Relaxed structures from a DFT study of Zn on Ga's site next to a vacancy of O in InGaZnO4 (P2/m)

They can include metastable forms and reference structures, such as a clean host or a free molecule. Learned potentials proposed many of the starting structures, and made any amorphous part.

A periodic cell (Ga23In24O95Zn25, charge +1), relaxed in HSE06:
167
Lattice="-9.4983 3.2922 -8.6329 -2.0037 -9.8765 8.6329 -7.7547 6.5843 8.6329" pbc="T T T"
O -11.447 4.944 -5.454
O -8.594 3.286 -5.311
In -10.501 -0.003 -4.309
In -7.625 1.648 -4.288
In -10.503 3.293 -4.326
O -6.612 -0.003 -3.279
O -12.417 3.302 -3.338
O -9.55 -1.648 -3.18
O -9.561 1.649 -3.192
Zn -12.446 0.006 -1.332
Zn -6.711 0.005 -1.306
Zn -12.441 3.295 -1.348
Zn -6.701 3.304 -1.321
Ga -9.555 4.94 -1.258
Zn -12.435 6.581 -1.347
Ga -9.569 -1.64 -1.237
Ga -9.563 1.651 -1.248
Ga -3.799 1.659 -1.222
Ga -15.29 8.218 -1.249
O -10.472 0.006 -1.058
O -10.47 3.3 -1.052
O -10.46 -3.292 -1.036
O -7.719 -1.642 -0.907
O -13.461 1.656 -0.948
O -7.719 1.656 -0.938
O -13.448 4.938 -0.935
O -4.677 -0.083 -0.821
O -9.543 -4.928 0.922
O -9.568 -1.626 0.935
O -9.568 1.652 0.922
O -3.769 1.718 0.916
O -15.278 4.906 0.909
O -9.541 4.931 0.945
O -15.295 8.214 0.929
O -12.54 -3.252 1.032
O -6.838 -3.301 1.036
O -12.543 0.014 1.037
O -6.853 0.032 1.042
O -0.936 0.129 0.965
O -6.798 3.298 1.038
O -12.541 3.285 1.062
O -12.537 6.576 1.074
Ga -7.723 -4.965 1.248
Ga -13.457 -1.622 1.243
Ga -7.735 -1.638 1.242
Ga -13.46 1.647 1.235
Ga -13.446 4.929 1.222
Zn -10.519 -6.577 1.339
Zn -4.931 -3.533 1.309
Zn -10.569 -3.285 1.319
Zn -1.639 -1.657 1.279
Zn -4.941 0.244 1.301
Ga -7.748 1.685 1.266
Zn -10.57 3.297 1.322
Zn -10.58 0.015 1.352
Zn -16.252 6.542 1.36
O -7.694 -4.941 3.188
O -4.829 -3.27 3.217
O -1.968 -1.654 3.199
O -13.455 -1.634 3.189
O -7.7 -1.642 3.176
O -4.83 -0.038 3.205
O -13.468 1.636 3.19
O -7.712 1.664 3.207
O -13.472 4.935 3.182
O -7.693 4.933 3.205
O -13.464 8.242 3.187
O -10.605 -3.285 3.308
O -10.616 0.029 3.343
O -16.339 3.295 3.336
O -10.595 3.285 3.32
O -4.865 3.286 3.304
O -16.336 6.583 3.344
O -10.591 6.589 3.32
In -12.521 3.278 4.244
In -12.52 6.596 4.237
In -6.757 -6.588 4.333
In -9.632 -4.933 4.317
In -3.869 -4.95 4.302
In -12.504 -3.284 4.31
In -6.752 -3.289 4.295
In -3.862 -1.65 4.304
In -15.38 -1.644 4.302
In -9.636 -1.641 4.319
In -12.512 0.005 4.339
In -6.751 -0.004 4.291
In -15.382 1.645 4.341
In -3.869 1.649 4.285
In -9.605 4.934 4.289
In -9.635 1.658 4.377
In -6.755 3.29 4.358
In -15.376 4.936 4.356
O -8.651 -6.576 5.325
O -2.899 -6.585 5.325
O -14.405 -3.291 5.304
O -8.648 -3.288 5.305
O -2.92 -3.305 5.306
O -14.407 -0.003 5.329
O -8.643 -0.006 5.313
O -11.562 -4.935 5.432
O -5.792 -4.921 5.411
O -11.56 -1.641 5.445
O -5.783 -1.648 5.394
O -5.78 1.61 5.406
O -14.369 3.296 5.357
O -8.67 3.313 5.378
O -11.584 4.937 5.385
O -5.847 -8.281 5.479
O -17.304 1.651 5.452
O -11.597 1.699 5.487
Ga -11.568 4.936 7.214
Zn -2.941 -6.566 7.314
Zn -8.695 -3.293 7.297
Zn -14.445 -0.011 7.312
Zn -8.684 -0.027 7.306
Zn -14.46 3.296 7.33
Ga -5.805 -4.922 7.371
Ga -11.551 -1.652 7.392
Ga -5.8 -1.646 7.364
Ga -17.308 1.641 7.395
Ga -11.548 1.632 7.418
Ga -5.794 1.632 7.372
Zn -8.699 3.281 7.4
Zn -8.705 6.576 7.4
O -6.687 3.279 7.531
O -6.721 -6.569 7.574
O -12.469 -3.296 7.592
O -6.715 -3.282 7.552
O -18.194 -0.017 7.561
O -12.47 -0.005 7.598
O -6.707 -0.008 7.554
O -3.973 -8.206 7.672
O -9.722 -4.93 7.7
O -3.971 -4.924 7.692
O -15.452 -1.659 7.719
O -9.713 -1.657 7.695
O -15.458 1.639 7.706
O -9.72 1.606 7.684
O -12.426 3.369 7.817
O -9.853 4.926 7.858
O -5.796 -1.647 9.55
O -5.799 -4.905 9.554
O -11.534 -1.67 9.562
O -11.513 1.574 9.574
O -8.671 3.147 9.605
O -8.788 -3.302 9.681
O -14.54 -0.007 9.684
O -8.773 -0.049 9.692
Ga -3.916 -8.194 9.874
Ga -9.706 -4.933 9.885
Ga -15.456 -1.656 9.863
Ga -9.7 -1.672 9.904
Ga -9.656 1.6 9.888
Zn -6.825 -6.518 9.959
Zn -12.562 -3.304 9.953
Zn -6.819 -3.272 9.975
Zn -12.567 -0.067 9.982
Zn -6.802 -0.012 9.977
O -9.696 1.635 11.828
O -9.715 -1.669 11.854
O -6.865 -3.283 11.959
O -12.613 -0.027 11.97
In -8.76 -3.298 12.991
In -11.632 -1.666 13.011
In -8.753 -0.009 12.957
O -10.675 -3.329 14.015
O -7.789 -4.945 14.069

A periodic cell (Ga23In24O95Zn25, charge -1), relaxed in HSE06:
167
Lattice="-9.4983 3.2922 -8.6329 -2.0037 -9.8765 8.6329 -7.7547 6.5843 8.6329" pbc="T T T"
O -11.45 4.94 -5.431
O -8.601 3.296 -5.311
In -10.509 0.011 -4.306
In -7.631 1.649 -4.305
In -10.507 3.284 -4.305
O -6.63 -0.001 -3.325
O -12.405 3.317 -3.273
O -9.557 -1.645 -3.191
O -9.529 1.648 -3.157
Zn -12.442 -0.01 -1.304
Zn -6.676 -0.011 -1.32
Zn -12.441 3.297 -1.304
Zn -6.687 3.283 -1.319
Zn -12.444 6.593 -1.332
Ga -9.55 -1.649 -1.243
Ga -9.533 1.638 -1.222
Ga -3.809 1.617 -1.24
Ga -9.548 4.942 -1.24
Ga -15.309 8.236 -1.244
O -4.694 -0.055 -1.061
O -10.466 -3.29 -1.036
O -7.71 -1.645 -0.953
O -10.458 -0.005 -1.026
O -10.453 3.291 -1.015
O -13.467 1.644 -0.915
O -7.686 1.632 -0.927
O -13.466 4.95 -0.915
O -9.522 -4.944 0.923
O -9.518 -1.657 0.935
O -3.801 1.549 0.927
O -9.512 1.631 0.925
O -15.315 4.953 0.909
O -9.533 4.95 0.932
O -15.305 8.237 0.915
O -12.548 -3.301 1.048
O -6.742 -3.283 1.032
O -12.538 -0.009 1.039
O -6.738 -0.019 1.044
O -1.019 0.048 0.973
O -12.544 3.292 1.042
O -6.784 3.284 1.043
O -12.545 6.601 1.048
Ga -7.673 -4.912 1.241
Ga -13.457 -1.658 1.24
Ga -7.664 -1.651 1.243
Ga -13.459 1.639 1.219
Ga -13.467 4.949 1.207
Zn -10.595 -6.583 1.327
Zn -10.559 -3.303 1.314
Zn -4.664 -3.008 1.308
Zn -2.144 -1.645 1.253
Zn -4.66 -0.29 1.311
Zn -10.546 -0.011 1.324
Ga -7.66 1.618 1.253
Zn -10.544 3.284 1.295
Zn -16.361 6.603 1.327
O -13.479 4.941 3.148
O -7.698 -4.933 3.189
O -7.698 -1.652 3.193
O -13.452 -1.645 3.19
O -13.469 1.629 3.165
O -7.695 1.643 3.199
O -7.687 4.935 3.191
O -13.469 8.255 3.168
O -10.606 -3.293 3.31
O -4.846 -3.288 3.321
O -1.954 -1.644 3.295
O -10.605 0.002 3.314
O -4.842 -0.011 3.324
O -16.359 3.297 3.303
O -10.588 3.277 3.28
O -4.857 3.283 3.313
O -16.358 6.59 3.32
O -10.588 6.6 3.283
In -12.519 3.276 4.223
In -12.52 6.604 4.223
In -6.752 -6.582 4.314
In -9.627 -4.939 4.314
In -3.88 -4.934 4.308
In -12.506 -3.296 4.314
In -6.743 -3.294 4.308
In -15.384 -1.647 4.301
In -9.624 -1.649 4.31
In -3.865 -1.648 4.347
In -12.505 -0.001 4.316
In -6.741 -0.006 4.305
In -15.389 1.65 4.316
In -9.627 1.649 4.337
In -3.879 1.639 4.312
In -6.755 3.286 4.343
In -15.386 4.943 4.317
In -9.609 4.938 4.276
O -8.648 -6.581 5.324
O -2.902 -6.579 5.317
O -14.406 -3.286 5.32
O -8.649 -3.296 5.317
O -14.408 0.001 5.313
O -8.645 -0.009 5.311
O -14.392 3.295 5.301
O -8.665 3.302 5.335
O -11.584 4.938 5.292
O -5.832 -8.249 5.427
O -2.911 -3.318 5.356
O -11.559 -1.645 5.443
O -17.308 1.661 5.439
O -11.581 1.665 5.421
O -11.557 -4.936 5.451
O -5.812 -4.95 5.451
O -5.809 -1.653 5.458
O -5.805 1.64 5.45
Ga -11.576 4.938 7.152
Zn -2.948 -6.583 7.306
Zn -8.695 -3.297 7.306
Zn -14.446 0.012 7.304
Zn -8.702 -0.005 7.302
Zn -14.436 3.302 7.309
Ga -5.812 -4.957 7.395
Ga -5.816 -1.652 7.396
Ga -11.555 -1.629 7.393
Ga -17.306 1.647 7.396
Ga -11.566 1.673 7.386
Ga -5.821 1.655 7.396
Zn -8.727 3.309 7.383
Zn -8.722 6.571 7.386
O -3.983 -8.206 7.649
O -6.714 -6.609 7.604
O -12.465 -3.284 7.599
O -6.717 -3.307 7.603
O -18.213 0.005 7.552
O -12.468 0.022 7.581
O -6.723 -0.002 7.595
O -9.735 1.62 7.645
O -12.451 3.346 7.563
O -6.718 3.305 7.551
O -9.823 4.941 7.643
O -9.709 -4.945 7.702
O -3.974 -4.944 7.72
O -9.713 -1.655 7.692
O -15.464 -1.636 7.701
O -15.459 1.661 7.682
O -11.55 -1.606 9.549
O -5.807 -4.967 9.579
O -5.81 -1.649 9.559
O -11.562 1.739 9.551
O -8.785 3.245 9.602
O -8.802 -3.29 9.675
O -14.538 0.016 9.663
O -8.816 0.002 9.676
Ga -3.956 -8.254 9.882
Ga -9.693 -4.946 9.879
Zn -12.559 -3.266 9.931
Ga -15.465 -1.625 9.852
Ga -9.711 -1.643 9.886
Zn -6.831 0.011 9.944
Ga -9.714 1.668 9.876
Zn -6.801 -6.658 9.955
Zn -6.82 -3.308 9.957
Zn -12.555 0.071 9.953
O -9.711 -1.652 11.83
O -9.71 1.648 11.827
O -6.867 -3.287 11.945
O -12.607 -0.003 11.944
In -8.763 0.007 12.938
In -8.764 -3.288 12.977
In -11.637 -1.65 12.976
O -10.669 -3.305 13.971
O -7.797 -4.936 14.068

A periodic cell (Ga23In24O95Zn25, charge +1), relaxed in DD-r2SCAN (24.7% exact exchange):
167
Lattice="-9.4467 3.2725 -8.5453 -1.9887 -9.8174 8.5453 -7.7065 6.545 8.5453" pbc="T T T"
O -11.383 4.913 -5.402
O -8.546 3.265 -5.26
In -10.442 -0.005 -4.268
In -10.444 3.272 -4.284
In -7.583 1.637 -4.243
O -12.345 3.282 -3.298
O -6.571 -0.005 -3.245
O -9.509 1.637 -3.158
O -9.496 -1.64 -3.147
Zn -12.372 0.003 -1.309
Zn -6.668 0.002 -1.287
Zn -12.367 3.274 -1.324
Zn -6.661 3.282 -1.299
Zn -12.362 6.541 -1.327
Ga -9.514 -1.633 -1.221
Ga -9.509 1.638 -1.23
Ga -3.779 1.645 -1.206
Ga -9.502 4.909 -1.239
Ga -15.204 8.168 -1.233
O -10.399 -3.274 -1.024
O -10.41 0.003 -1.044
O -10.408 3.278 -1.036
O -7.675 -1.634 -0.903
O -13.385 1.644 -0.941
O -7.674 1.642 -0.932
O -13.372 4.909 -0.927
O -4.649 -0.087 -0.812
O -9.485 -4.901 0.913
O -9.51 -1.62 0.925
O -9.509 1.639 0.911
O -3.746 1.703 0.908
O -15.19 4.878 0.897
O -9.483 4.9 0.935
O -15.205 8.164 0.916
O -6.797 -3.281 1.023
O -12.467 -3.236 1.016
O -12.469 0.011 1.02
O -6.81 0.028 1.029
O -0.93 0.127 0.955
O -12.468 3.264 1.045
O -6.757 3.274 1.021
O -12.465 6.537 1.058
Ga -7.674 -4.934 1.229
Ga -13.376 -1.615 1.222
Ga -7.687 -1.63 1.224
Ga -13.379 1.634 1.212
Ga -7.699 1.671 1.246
Ga -13.367 4.899 1.199
Zn -10.458 -6.54 1.317
Zn -4.897 -3.502 1.288
Zn -10.508 -3.269 1.297
Zn -1.635 -1.648 1.259
Zn -10.518 0.012 1.328
Zn -4.906 0.23 1.281
Zn -10.509 3.274 1.295
Zn -16.159 6.504 1.336
O -7.654 -1.634 3.142
O -13.394 4.904 3.141
O -13.386 8.195 3.149
O -7.647 -4.913 3.152
O -4.799 -3.25 3.183
O -13.374 -1.626 3.151
O -1.96 -1.645 3.164
O -4.799 -0.043 3.171
O -13.389 1.623 3.15
O -7.665 1.652 3.172
O -7.644 4.901 3.166
O -10.542 -3.267 3.27
O -10.552 0.028 3.304
O -16.242 3.275 3.294
O -10.53 3.261 3.276
O -4.837 3.263 3.266
O -16.24 6.543 3.306
O -10.527 6.55 3.276
In -6.71 -0.006 4.248
In -3.845 1.637 4.241
In -12.447 3.257 4.191
In -9.548 4.903 4.235
In -12.446 6.555 4.184
In -6.716 -6.55 4.289
In -9.574 -4.905 4.273
In -3.844 -4.922 4.258
In -12.43 -3.266 4.265
In -6.711 -3.27 4.252
In -15.289 -1.636 4.255
In -9.578 -1.632 4.275
In -3.838 -1.642 4.27
In -12.438 0.004 4.293
In -15.291 1.634 4.294
In -9.577 1.646 4.332
In -6.714 3.269 4.314
In -15.285 4.905 4.31
O -8.599 -6.538 5.274
O -2.88 -6.548 5.274
O -14.32 -3.272 5.252
O -8.596 -3.27 5.255
O -2.9 -3.289 5.257
O -5.75 -1.64 5.346
O -14.322 -0.004 5.275
O -8.591 -0.007 5.263
O -14.281 3.274 5.302
O -8.619 3.295 5.324
O -11.515 4.906 5.322
O -5.813 -8.237 5.423
O -11.494 -4.907 5.38
O -5.757 -4.894 5.36
O -11.492 -1.633 5.392
O -17.201 1.641 5.397
O -5.744 1.598 5.354
O -11.53 1.69 5.43
Ga -11.5 4.905 7.138
Zn -2.919 -6.53 7.247
Zn -8.64 -3.275 7.232
Zn -14.358 -0.011 7.243
Zn -8.63 -0.027 7.24
Ga -5.77 -4.896 7.302
Ga -11.483 -1.642 7.322
Ga -5.767 -1.638 7.297
Ga -17.206 1.63 7.323
Ga -11.481 1.623 7.346
Ga -5.76 1.622 7.302
Zn -14.37 3.275 7.26
Zn -8.645 3.263 7.327
Zn -8.65 6.533 7.326
O -6.677 -6.534 7.5
O -12.394 -3.277 7.518
O -6.673 -3.265 7.48
O -18.087 -0.017 7.485
O -12.395 -0.004 7.521
O -6.666 -0.009 7.482
O -6.646 3.26 7.454
O -3.949 -8.161 7.589
O -9.664 -4.903 7.621
O -3.946 -4.898 7.613
O -15.361 -1.649 7.638
O -9.656 -1.649 7.615
O -15.366 1.629 7.624
O -9.663 1.598 7.601
O -12.35 3.351 7.738
O -9.798 4.896 7.778
O -5.758 -1.638 9.45
O -5.76 -4.879 9.457
O -11.463 -1.658 9.462
O -11.443 1.566 9.477
O -8.618 3.128 9.506
O -8.734 -3.284 9.575
O -14.451 -0.006 9.58
O -8.72 -0.049 9.586
Ga -3.889 -8.147 9.767
Zn -6.783 -6.483 9.848
Ga -9.643 -4.906 9.775
Zn -12.487 -3.284 9.838
Ga -9.639 -1.662 9.794
Ga -15.361 -1.645 9.756
Ga -9.596 1.59 9.779
Zn -6.777 -3.255 9.861
Zn -12.492 -0.065 9.872
Zn -6.761 -0.011 9.863
O -9.655 -1.66 11.728
O -9.636 1.624 11.704
O -6.821 -3.265 11.83
O -12.536 -0.029 11.844
In -8.697 -0.01 12.822
In -8.704 -3.28 12.857
In -11.56 -1.657 12.879
O -7.738 -4.917 13.927
O -10.608 -3.313 13.872

A periodic cell (Ga23In24O95Zn25, charge -1), relaxed in DD-r2SCAN (24.7% exact exchange):
167
Lattice="-9.4467 3.2725 -8.5453 -1.9887 -9.8174 8.5453 -7.7065 6.545 8.5453" pbc="T T T"
O -11.386 4.911 -5.379
O -8.552 3.276 -5.259
In -10.45 0.01 -4.264
In -7.588 1.639 -4.259
In -10.448 3.264 -4.264
O -6.593 -0.001 -3.286
O -9.503 -1.635 -3.153
O -12.333 3.298 -3.235
O -9.476 1.638 -3.122
Zn -12.368 -0.01 -1.28
Zn -6.633 -0.011 -1.297
Zn -12.367 3.277 -1.281
Zn -6.646 3.264 -1.295
Zn -12.37 6.553 -1.309
Ga -9.496 -1.639 -1.222
Ga -9.479 1.628 -1.204
Ga -3.79 1.605 -1.221
Ga -9.495 4.912 -1.221
Ga -15.222 8.187 -1.224
O -4.666 -0.055 -1.053
O -10.405 -3.271 -1.019
O -10.397 -0.005 -1.01
O -10.392 3.271 -0.999
O -7.665 -1.636 -0.94
O -13.391 1.634 -0.907
O -7.643 1.621 -0.918
O -13.39 4.92 -0.905
O -9.464 -4.916 0.916
O -9.459 -1.648 0.929
O -3.781 1.534 0.92
O -9.452 1.62 0.919
O -15.226 4.925 0.903
O -9.475 4.921 0.926
O -15.214 8.187 0.907
O -12.476 -3.283 1.034
O -6.696 -3.264 1.019
O -12.464 -0.009 1.027
O -6.692 -0.018 1.032
O -1.016 0.043 0.965
O -12.471 3.272 1.031
O -6.744 3.264 1.029
O -12.472 6.561 1.036
Ga -7.624 -4.882 1.223
Ga -13.376 -1.649 1.224
Ga -7.614 -1.641 1.224
Zn -2.146 -1.635 1.236
Ga -13.379 1.628 1.204
Ga -7.611 1.607 1.236
Ga -13.389 4.92 1.191
Zn -10.536 -6.546 1.306
Zn -10.499 -3.284 1.294
Zn -4.631 -2.981 1.291
Zn -4.627 -0.299 1.294
Zn -10.485 -0.011 1.304
Zn -10.483 3.263 1.276
Zn -16.269 6.566 1.307
O -13.389 1.617 3.132
O -13.401 4.911 3.114
O -13.39 8.206 3.134
O -7.651 -4.904 3.155
O -13.371 -1.636 3.156
O -7.651 -1.642 3.157
O -7.648 1.633 3.165
O -10.524 3.255 3.244
O -7.639 4.905 3.157
O -10.523 6.562 3.247
O -10.543 -3.273 3.274
O -4.816 -3.269 3.287
O -1.942 -1.635 3.261
O -10.541 0.001 3.278
O -4.812 -0.011 3.29
O -16.263 3.277 3.268
O -4.828 3.263 3.277
O -16.261 6.551 3.284
In -12.445 3.256 4.181
In -9.552 4.908 4.233
In -12.445 6.565 4.18
In -6.711 -6.543 4.271
In -9.569 -4.91 4.271
In -3.856 -4.905 4.266
In -12.432 -3.277 4.271
In -6.701 -3.275 4.265
In -15.293 -1.638 4.258
In -9.566 -1.639 4.267
In -3.84 -1.638 4.309
In -12.431 -0.002 4.275
In -6.7 -0.006 4.262
In -15.298 1.639 4.274
In -9.569 1.638 4.295
In -3.855 1.629 4.268
In -6.714 3.266 4.301
In -15.295 4.913 4.275
O -11.515 4.909 5.238
O -8.595 -6.542 5.276
O -2.883 -6.54 5.27
O -14.32 -3.267 5.271
O -8.596 -3.276 5.268
O -2.89 -3.299 5.307
O -14.322 0 5.264
O -8.592 -0.01 5.262
O -14.306 3.275 5.252
O -8.612 3.282 5.285
O -5.796 -8.2 5.376
O -11.488 -4.907 5.399
O -5.777 -4.921 5.401
O -11.49 -1.636 5.392
O -5.775 -1.643 5.407
O -5.769 1.629 5.399
O -17.205 1.651 5.389
O -11.512 1.655 5.369
Ga -11.508 4.908 7.084
Zn -2.926 -6.546 7.243
Zn -8.64 -3.277 7.241
Zn -14.358 0.011 7.241
Zn -8.647 -0.004 7.238
Zn -14.345 3.281 7.244
Ga -5.777 -4.929 7.328
Ga -11.487 -1.618 7.325
Ga -5.781 -1.642 7.329
Ga -17.204 1.637 7.329
Ga -5.786 1.645 7.327
Ga -11.498 1.665 7.318
Zn -8.672 3.291 7.313
Zn -8.667 6.528 7.317
O -6.671 -6.571 7.532
O -12.389 -3.264 7.527
O -6.675 -3.289 7.532
O -18.104 0.005 7.481
O -12.391 0.023 7.509
O -6.681 -0.002 7.524
O -12.376 3.326 7.483
O -6.677 3.285 7.478
O -3.959 -8.159 7.575
O -9.651 -4.916 7.624
O -3.949 -4.915 7.643
O -15.372 -1.627 7.623
O -9.656 -1.645 7.615
O -9.678 1.612 7.57
O -15.367 1.651 7.606
O -9.764 4.911 7.559
O -5.768 -4.939 9.485
O -11.478 -1.595 9.454
O -5.772 -1.639 9.465
O -11.494 1.734 9.457
O -8.734 3.23 9.507
O -8.747 -3.27 9.574
O -14.449 0.015 9.562
O -8.763 0.003 9.575
Ga -15.37 -1.615 9.748
Ga -3.93 -8.207 9.775
Zn -6.759 -6.621 9.847
Ga -9.631 -4.917 9.774
Zn -6.778 -3.289 9.849
Zn -12.484 -3.247 9.823
Ga -9.65 -1.633 9.78
Zn -6.79 0.012 9.837
Zn -12.479 0.073 9.846
Ga -9.655 1.66 9.769
O -9.649 -1.643 11.709
O -9.649 1.637 11.705
O -6.823 -3.268 11.822
O -12.528 -0.003 11.82
In -8.707 -3.269 12.847
In -11.564 -1.639 12.847
In -8.707 0.007 12.809
O -10.601 -3.285 13.834
O -7.746 -4.907 13.929

A periodic cell (Ga23In24O95Zn25, charge +1), relaxed in r2SCAN:
167
Lattice="-9.5138 3.2959 -8.5977 -2.0024 -9.8877 8.5977 -7.7605 6.5918 8.5977" pbc="T T T"
O -11.463 4.947 -5.441
O -8.606 3.287 -5.299
In -10.516 -0.005 -4.294
In -7.636 1.649 -4.267
In -10.518 3.296 -4.311
O -6.617 -0.004 -3.255
O -12.433 3.306 -3.313
O -9.565 -1.652 -3.163
O -9.577 1.649 -3.174
Zn -12.46 0.004 -1.315
Zn -6.715 0.003 -1.29
Zn -12.455 3.298 -1.332
Zn -6.709 3.307 -1.303
Zn -12.45 6.587 -1.334
Ga -9.584 -1.644 -1.224
Ga -9.579 1.65 -1.233
Ga -3.805 1.659 -1.209
Ga -9.57 4.944 -1.243
Ga -15.312 8.225 -1.237
O -10.478 -3.299 -1.023
O -10.49 0.004 -1.045
O -10.488 3.302 -1.038
O -7.727 -1.646 -0.906
O -13.476 1.657 -0.944
O -7.727 1.655 -0.934
O -13.463 4.943 -0.93
O -4.686 -0.089 -0.809
O -9.556 -4.939 0.917
O -9.58 -1.631 0.929
O -9.579 1.651 0.914
O -3.775 1.716 0.91
O -15.301 4.913 0.9
O -9.553 4.936 0.937
O -15.315 8.22 0.919
O -12.549 -3.26 1.017
O -6.84 -3.306 1.022
O -12.552 0.012 1.021
O -6.853 0.029 1.029
O -0.935 0.122 0.954
O -12.552 3.287 1.048
O -6.8 3.299 1.021
O -12.548 6.583 1.062
Ga -7.727 -4.971 1.232
Ga -13.469 -1.627 1.225
Ga -7.74 -1.642 1.226
Ga -13.473 1.646 1.217
Ga -7.751 1.684 1.248
Ga -13.461 4.934 1.205
Zn -10.533 -6.591 1.322
Zn -4.925 -3.518 1.292
Zn -10.581 -3.293 1.301
Zn -1.657 -1.66 1.265
Zn -10.592 0.012 1.333
Zn -4.933 0.221 1.284
Zn -10.583 3.299 1.3
Zn -16.274 6.551 1.344
O -7.702 -4.948 3.169
O -4.832 -3.272 3.196
O -1.972 -1.657 3.177
O -13.468 -1.637 3.167
O -7.709 -1.646 3.157
O -4.832 -0.043 3.183
O -13.484 1.634 3.168
O -7.721 1.665 3.187
O -13.491 4.939 3.159
O -7.699 4.937 3.183
O -13.482 8.254 3.167
O -10.616 -3.291 3.282
O -10.627 0.028 3.317
O -16.355 3.298 3.309
O -10.604 3.285 3.29
O -4.871 3.288 3.278
O -16.354 6.589 3.321
O -10.601 6.597 3.29
In -12.534 3.281 4.219
In -12.533 6.601 4.212
In -6.764 -6.597 4.316
In -3.871 -4.957 4.281
In -9.642 -4.94 4.298
In -12.518 -3.29 4.29
In -6.758 -3.294 4.276
In -3.865 -1.654 4.292
In -15.396 -1.647 4.28
In -9.646 -1.644 4.3
In -12.525 0.004 4.321
In -6.757 -0.006 4.271
In -15.398 1.645 4.322
In -3.872 1.649 4.263
In -6.762 3.292 4.341
In -15.392 4.94 4.34
In -9.616 4.938 4.264
In -9.644 1.658 4.358
O -8.66 -6.584 5.314
O -2.9 -6.593 5.312
O -14.421 -3.297 5.29
O -8.656 -3.293 5.294
O -2.921 -3.312 5.295
O -14.423 -0.005 5.315
O -8.651 -0.007 5.302
O -14.381 3.297 5.344
O -11.574 -4.942 5.415
O -5.796 -4.927 5.395
O -5.79 -1.652 5.38
O -11.572 -1.645 5.428
O -5.783 1.608 5.388
O -17.323 1.653 5.433
O -8.681 3.319 5.365
O -11.595 4.942 5.358
O -5.853 -8.295 5.46
O -11.61 1.702 5.468
Ga -11.581 4.94 7.188
Zn -2.939 -6.575 7.294
Zn -8.701 -3.298 7.278
Ga -5.808 -1.648 7.344
Zn -14.459 -0.012 7.291
Zn -8.69 -0.028 7.287
Ga -5.801 1.633 7.349
Zn -14.471 3.298 7.31
Ga -5.811 -4.929 7.351
Ga -11.565 -1.654 7.37
Ga -17.329 1.64 7.372
Ga -11.562 1.633 7.396
Zn -8.705 3.288 7.374
Zn -8.711 6.578 7.373
O -6.729 -6.578 7.55
O -6.725 -3.287 7.531
O -18.218 -0.019 7.535
O -6.717 -0.009 7.532
O -6.697 3.282 7.501
O -3.972 -8.218 7.64
O -12.487 -3.3 7.57
O -12.488 -0.005 7.572
O -9.729 -4.936 7.67
O -3.97 -4.931 7.662
O -15.465 -1.663 7.686
O -9.72 -1.66 7.667
O -15.472 1.639 7.674
O -9.726 1.608 7.653
O -12.44 3.376 7.793
O -9.864 4.931 7.83
O -5.803 -4.914 9.512
O -11.547 -1.67 9.518
O -5.801 -1.65 9.505
O -11.526 1.577 9.532
O -8.789 -3.307 9.629
O -14.549 -0.009 9.633
O -8.774 -0.048 9.641
O -8.675 3.156 9.558
Ga -3.914 -8.208 9.82
Ga -9.71 -4.94 9.832
Ga -15.468 -1.658 9.813
Ga -9.705 -1.673 9.849
Ga -9.661 1.603 9.833
Zn -6.831 -6.53 9.905
Zn -12.574 -3.307 9.897
Zn -6.824 -3.278 9.919
Zn -12.581 -0.064 9.929
Zn -6.807 -0.011 9.922
O -9.723 -1.672 11.797
O -9.703 1.637 11.771
O -6.868 -3.287 11.896
O -12.624 -0.03 11.91
In -8.765 -3.303 12.936
In -8.758 -0.01 12.899
In -11.641 -1.669 12.958
O -7.79 -4.952 14.014
O -10.683 -3.337 13.966
